Ni12Cd3Sn (P4/mmm)

Ni12Cd3Sn was modelled from Ni12Zn3Sn (P4/mmm; itself a constructed crystal) by replacing Zn by Cd.

PBEsol: plane-wave DFT (VASP), gave the structure
MACE-MPA-0: machine-learned potential, relaxed for itself
r2SCAN: meta-GGA DFT (VASP), at the PBEsol geometry

Computing times, on virtual CPUs of a shared Intel Xeon server
Method | k-points | One run
PBEsol (VASP) | 9×9×2 | 2 min on 16 CPUs
r2SCAN (VASP) | 9×9×2 | 12 min on 12 CPUs
MACE-MPA-0 | n/a | under 1 s on 1 CPU
One run is the wall time to compute the 16-atom cell from scratch, at fixed geometry with those k-points, plus any analysis of its bands, orbitals and charges, which differs between methods.

The density of states is a broadened average over interpolated bands, and can be 20% or more from the value at the Fermi level itself. Bulk Ni12Cd3Sn was computed with parallel spins. At its relaxed geometry under PBEsol, one antiparallel start ends about 15 meV per magnetic atom higher, and no other order was tried.

The crystal is tetragonal (P4/mmm). Its primitive cell in POSCAR format:
Ni12Cd3Sn
1.0
3.6793 0 0
0 3.6793 0
0 0 14.6757
Ni Cd Sn
12 3 1
Direct
0 0 0
0 0 0.5
0 0 0.2504
0 0 0.7496
0 0.5 0.1249
0 0.5 0.8751
0.5 0 0.1249
0.5 0 0.8751
0 0.5 0.3759
0 0.5 0.6241
0.5 0 0.3759
0.5 0 0.6241
0.5 0.5 0
0.5 0.5 0.2499
0.5 0.5 0.7501
0.5 0.5 0.5

At 0 K, MACE-MPA-0 finds no imaginary vibration in a supercell of 64 atoms. In PBEsol it is unstable against its elements.

Property | Method and value
Formation energy (eV/atom) | PBEsol gives 0.046, MACE-MPA-0 gives 0.058
Spin moment per atom (μB) | PBEsol gives 0.23, r2SCAN gives 0.29
Volume per atom (Å³) | PBEsol gives 12.42, MACE-MPA-0 gives 12.99
Bulk modulus (GPa) | MACE-MPA-0 gives 149
Density of states within 0.4 eV of E_F (states/eV per atom) | PBEsol gives 1.24, r2SCAN gives 0.85

It has no band gap in PBEsol, and the states at the Fermi level are mainly Ni d.